Relaxed structures: Fm-3m PbSe(100) on P4/nmm Bi2OS2(001)

4 cells of PbSe(100) on 5 of Bi2OS2(001), with [01-1] along [120]; the film is strained by +1.7% and +1.7% in the plane and −0.3% along its normal. The learned potential PET-MAD placed the film on the substrate, for up to three pairs of terminations. DFT then relaxed up to 6 Å on each side of the interface, with the rest of the substrate held and the rest of the film rigid, and the same atoms of each slab alone.

The interface (40 Bi, 20 O, 32 Pb, 40 S and 32 Se atoms), relaxed in r2SCAN+rVV10:
164
Lattice="3.9508 7.9017 0 -7.9017 3.9508 0 0 0 64" pbc="T T F"
S -3.947 1.98 7.288
S 0.004 1.979 7.288
S -3.947 5.93 7.288
S 0.004 5.93 7.288
S -3.947 9.881 7.288
Bi -5.934 3.952 7.632
Bi -1.984 3.952 7.632
Bi 1.967 3.952 7.632
Bi -1.984 7.903 7.632
Bi 1.967 7.903 7.632
S -5.926 3.952 10.117
S -1.975 3.952 10.117
S 1.976 3.952 10.117
S -1.975 7.903 10.117
S 1.976 7.903 10.117
Bi -3.951 1.975 11.452
Bi 0 1.975 11.452
Bi -3.951 5.926 11.452
Bi 0 5.926 11.452
Bi -3.951 9.877 11.452
O 0 0 12.707
O -1.975 1.975 12.707
O -3.951 3.951 12.707
O 0 3.951 12.707
O -5.926 5.926 12.707
O -1.975 5.926 12.707
O 1.975 5.926 12.707
O -3.951 7.902 12.707
O 0 7.902 12.707
O -1.975 9.877 12.707
Bi -5.926 3.951 13.962
Bi -1.975 3.951 13.962
Bi 1.975 3.951 13.962
Bi -1.975 7.902 13.962
Bi 1.975 7.902 13.962
S -3.951 1.975 15.313
S 0 1.975 15.313
S -3.951 5.926 15.313
S 0 5.926 15.313
S -3.951 9.877 15.313
Bi -3.951 1.975 17.817
Bi 0 1.975 17.817
Bi -3.951 5.926 17.817
Bi 0 5.926 17.817
Bi -3.951 9.877 17.817
S -5.926 3.951 18.178
S -1.975 3.951 18.178
S 1.975 3.951 18.178
S -1.975 7.902 18.178
S 1.975 7.902 18.178
S -3.951 1.975 21.155
S 0 1.975 21.155
S -3.951 5.926 21.155
S 0 5.926 21.155
S -3.951 9.877 21.155
Bi -5.926 3.951 21.517
Bi -1.975 3.951 21.517
Bi 1.975 3.951 21.517
Bi -1.975 7.902 21.517
Bi 1.975 7.902 21.517
S -5.926 3.951 24.02
S -1.975 3.951 24.02
S 1.975 3.951 24.02
S -1.975 7.902 24.02
S 1.975 7.902 24.02
Bi -3.951 1.975 25.372
Bi 0 1.975 25.372
Bi -3.951 5.926 25.372
Bi 0 5.926 25.372
Bi -3.951 9.877 25.372
O 0 0 26.627
O -1.975 1.975 26.627
O -3.951 3.951 26.627
O 0 3.951 26.627
O -5.926 5.926 26.627
O -1.975 5.926 26.627
O 1.975 5.926 26.627
O -3.951 7.902 26.627
O 0 7.902 26.627
O -1.975 9.877 26.627
Bi -5.926 3.951 27.882
Bi -1.975 3.951 27.882
Bi 1.975 3.951 27.882
Bi -1.975 7.902 27.882
Bi 1.975 7.902 27.882
S 0.009 1.959 29.194
S -3.949 5.938 29.226
S -0.022 5.944 29.22
S -0.01 9.85 29.232
S -3.927 9.892 29.229
Bi 0.011 1.975 31.676
Bi -3.971 5.937 31.715
Bi -0.029 5.903 31.708
Bi -3.957 9.908 31.731
Bi 0.021 9.851 31.734
S -1.974 3.917 31.892
S 1.971 3.986 31.882
S -5.877 3.966 32.027
S 2.004 7.888 32.012
S -1.98 7.903 32.098
Pb -4.646 4.026 35.314
Se -1.427 4.995 35.335
Pb 1.4 6.047 35.342
Se -5.476 6.845 35.323
Pb -2.458 7.969 35.337
Se 0.425 8.883 35.311
Se -3.464 10.836 35.304
Pb -0.559 2.132 35.356
Se -0.53 1.989 38.191
Se -4.471 3.959 38.216
Pb -1.527 4.993 38.234
Se 1.473 5.942 38.21
Pb -5.449 6.936 38.221
Pb 0.435 8.936 38.242
Pb -3.497 10.874 38.236
Se -2.493 7.916 38.281
Pb -0.517 1.992 41.386
Pb -4.468 3.967 41.386
Se -1.505 4.955 41.386
Pb 1.458 5.943 41.386
Se -5.456 6.931 41.386
Pb -2.492 7.918 41.386
Se 0.471 8.906 41.386
Se -3.48 10.881 41.386
Se -0.517 1.992 44.451
Se -4.468 3.967 44.451
Pb -1.505 4.955 44.451
Se 1.458 5.943 44.451
Pb -5.456 6.931 44.451
Se -2.492 7.918 44.451
Pb 0.471 8.906 44.451
Pb -3.48 10.881 44.451
Pb -0.517 1.992 47.515
Pb -4.468 3.967 47.515
Se -1.505 4.955 47.515
Pb 1.458 5.943 47.515
Se -5.456 6.931 47.515
Pb -2.492 7.918 47.515
Se 0.471 8.906 47.515
Se -3.48 10.881 47.515
Se -0.517 1.992 50.58
Se -4.468 3.967 50.58
Pb -1.505 4.955 50.58
Se 1.458 5.943 50.58
Pb -5.456 6.931 50.58
Se -2.492 7.918 50.58
Pb 0.471 8.906 50.58
Pb -3.48 10.881 50.58
Pb -0.51 1.974 53.784
Pb -4.461 3.95 53.784
Se -1.482 4.912 53.772
Pb 1.466 5.925 53.784
Se -5.433 6.887 53.772
Pb -2.485 7.901 53.784
Se 0.493 8.863 53.772
Se -3.457 10.838 53.772
Pb -1.563 5.049 56.639
Pb -5.514 7.024 56.639
Pb 0.412 9 56.639
Pb -3.539 10.975 56.639
Se -0.476 1.918 56.668
Se -4.426 3.894 56.668
Se 1.5 5.869 56.668
Se -2.451 7.845 56.668

The strained slab of Fm-3m PbSe(100) alone (32 Pb and 32 Se atoms), relaxed in r2SCAN+rVV10:
64
Lattice="3.9508 7.9017 0 -7.9017 3.9508 0 0 0 34.56" pbc="T T F"
Pb -0.507 2.121 6.622
Pb -4.598 4.053 6.623
Se -1.419 4.923 6.596
Pb 1.325 6.024 6.619
Se -5.496 6.853 6.592
Pb -2.486 8.048 6.622
Se 0.433 8.822 6.597
Se -3.388 10.851 6.594
Se -0.52 1.972 9.49
Se -4.453 3.946 9.495
Pb -1.512 4.961 9.484
Se 1.471 5.922 9.495
Pb -5.468 6.935 9.475
Se -2.494 7.899 9.489
Pb 0.458 8.909 9.478
Pb -3.487 10.887 9.483
Pb -0.531 2.012 12.686
Pb -4.482 3.987 12.686
Se -1.519 4.975 12.686
Pb 1.444 5.963 12.686
Se -5.47 6.951 12.686
Pb -2.507 7.938 12.686
Se 0.456 8.926 12.686
Se -3.495 10.901 12.686
Se -0.531 2.012 15.75
Se -4.482 3.987 15.75
Pb -1.519 4.975 15.75
Se 1.444 5.963 15.75
Pb -5.47 6.951 15.75
Se -2.507 7.938 15.75
Pb 0.456 8.926 15.75
Pb -3.495 10.901 15.75
Pb -0.531 2.012 18.815
Pb -4.482 3.987 18.815
Se -1.519 4.975 18.815
Pb 1.444 5.963 18.815
Se -5.47 6.951 18.815
Pb -2.507 7.938 18.815
Se 0.456 8.926 18.815
Se -3.495 10.901 18.815
Se -0.531 2.012 21.879
Se -4.482 3.987 21.879
Pb -1.519 4.975 21.879
Se 1.444 5.963 21.879
Pb -5.47 6.951 21.879
Se -2.507 7.938 21.879
Pb 0.456 8.926 21.879
Pb -3.495 10.901 21.879
Pb -0.524 1.995 25.084
Pb -4.475 3.97 25.084
Se -1.496 4.932 25.071
Pb 1.451 5.945 25.084
Se -5.447 6.907 25.071
Pb -2.5 7.921 25.084
Se 0.479 8.883 25.071
Se -3.472 10.858 25.071
Pb -1.578 5.069 27.939
Pb -5.528 7.045 27.939
Pb 0.398 9.02 27.939
Pb -3.553 10.995 27.939
Se -0.49 1.939 27.968
Se -4.441 3.914 27.968
Se 1.485 5.889 27.968
Se -2.466 7.865 27.968
